Relaxed surfaces of SrYS2 (R-3m)

Miller indices refer to the conventional cell with roughly a = 4.0 Å, c = 20.3 Å. A slab's termination, or an adsorbate's site, needn't be the most stable one. Unless it was free, the lattice is the bulk crystal's, which may come from another functional.

A (10-14) slab (10 S, 5 Sr and 5 Y atoms), relaxed in r2SCAN:
20
Lattice="4.0317 0 0 0 8.2033 0 0 0 27.0563" pbc="T T F"
S 0 4.456 7.645
S 0 0.063 7.748
Sr 2.016 2.231 7.785
Y 2.016 6.376 7.998
Y 0 0.139 10.616
S 2.016 6.399 10.634
S 2.016 2.078 10.708
Sr 0 4.229 10.658
S 0 0.192 13.439
Y 2.016 2.12 13.528
Sr 2.016 6.222 13.528
S 0 4.049 13.617
S 2.016 2.163 16.348
Sr 0 0.011 16.398
Y 0 4.101 16.44
S 2.016 6.045 16.422
Y 2.016 6.067 19.058
Sr 2.016 2.009 19.271
S 0 4.177 19.309
S 0 7.987 19.411

A (10-14) slab with S4Y2 beyond the crystal's formula (16 S, 6 Sr and 8 Y atoms), relaxed in r2SCAN:
30
Lattice="8.0634 0 0 0 8.2033 0 0 0 24.1815" pbc="T T F"
Sr 2.016 2.308 7.661
S 0.045 4.608 7.651
S 3.989 4.608 7.655
S 0.031 0.078 7.886
S 4.002 0.076 7.868
Y 6.052 6.428 7.948
Y 2.015 6.416 7.991
Y 4.051 0.196 10.643
Sr 4.067 4.196 10.582
Sr 8.027 4.196 10.567
S 6.048 6.415 10.619
Y 8.053 0.184 10.678
S 2.016 2.091 10.658
S 2.018 6.412 10.66
S 6.053 2.059 10.766
S 4.026 0.2 13.415
S 0 0.167 13.524
Y 2.026 2.075 13.504
Y 6.028 2.063 13.538
S 8.062 4.05 13.522
S 4.031 4.048 13.563
Sr 2.052 6.266 13.615
Sr 6.012 6.266 13.599
Y 0 4.047 16.19
Y 4.027 4.034 16.234
S 1.985 2.181 16.296
S 6.077 2.183 16.313
S 1.971 5.855 16.53
S 6.09 5.855 16.526
Sr 0 8.154 16.52

A (10-14) slab with S4Y2 beyond the crystal's formula (16 S, 6 Sr and 8 Y atoms), relaxed in r2SCAN:
30
Lattice="4.0317 0 0 0 16.4066 0 0 0 27.0563" pbc="T T F"
S 0 13.065 7.558
Y 2.016 14.786 7.791
S 0 0.242 7.946
Sr 0 12.302 10.3
Y 0 0.246 10.538
S 2.016 14.654 10.528
Sr 0 4.269 10.622
S 2.016 6.424 10.633
S 2.016 10.149 10.706
S 2.016 2.143 10.767
Y 0 8.311 10.992
S 0 0.188 13.44
S 0 12.265 13.386
Sr 2.016 14.421 13.439
Y 2.016 2.12 13.528
Y 2.016 10.323 13.528
S 0 4.052 13.616
Sr 2.016 6.226 13.618
S 0 8.382 13.671
Y 0 12.336 16.064
S 2.016 2.098 16.29
S 2.016 10.498 16.35
S 2.016 14.223 16.423
Sr 0 16.378 16.434
Y 0 3.994 16.519
S 2.016 5.993 16.528
Sr 0 8.344 16.756
S 0 3.998 19.11
Y 2.016 5.861 19.265
S 0 7.582 19.498

A (10-14) slab with S2 beyond the crystal's formula (18 S, 8 Sr and 8 Y atoms), relaxed in r2SCAN:
34
Lattice="4.0317 0 0 0 16.4066 0 0 0 27.0563" pbc="T T F"
Sr 2.016 10.442 7.636
S 0 12.728 7.689
S 0 8.525 7.886
Y 2.016 14.667 8.01
S 0 16.393 7.972
Y 0 8.262 10.421
Sr 0 4.185 10.532
S 2.016 6.343 10.557
Y 0 0.188 10.676
S 2.016 2.076 10.734
S 2.016 10.247 10.724
Sr 0 12.409 10.668
S 2.016 14.599 10.673
S 0 8.404 13.397
S 0 0.186 13.519
Y 2.016 2.12 13.528
S 0 4.054 13.537
Sr 2.016 6.224 13.466
Y 2.016 10.323 13.528
Sr 2.016 14.423 13.59
S 0 12.243 13.659
S 2.016 2.164 16.322
S 2.016 10.4 16.333
Y 0 4.053 16.38
S 2.016 6.048 16.383
Sr 0 8.238 16.388
Sr 0 0.055 16.525
S 2.016 14.304 16.499
Y 0 12.385 16.635
Y 2.016 5.98 19.046
S 0 4.254 19.084
S 0 12.122 19.17
S 0 7.919 19.368
Sr 2.016 10.205 19.42
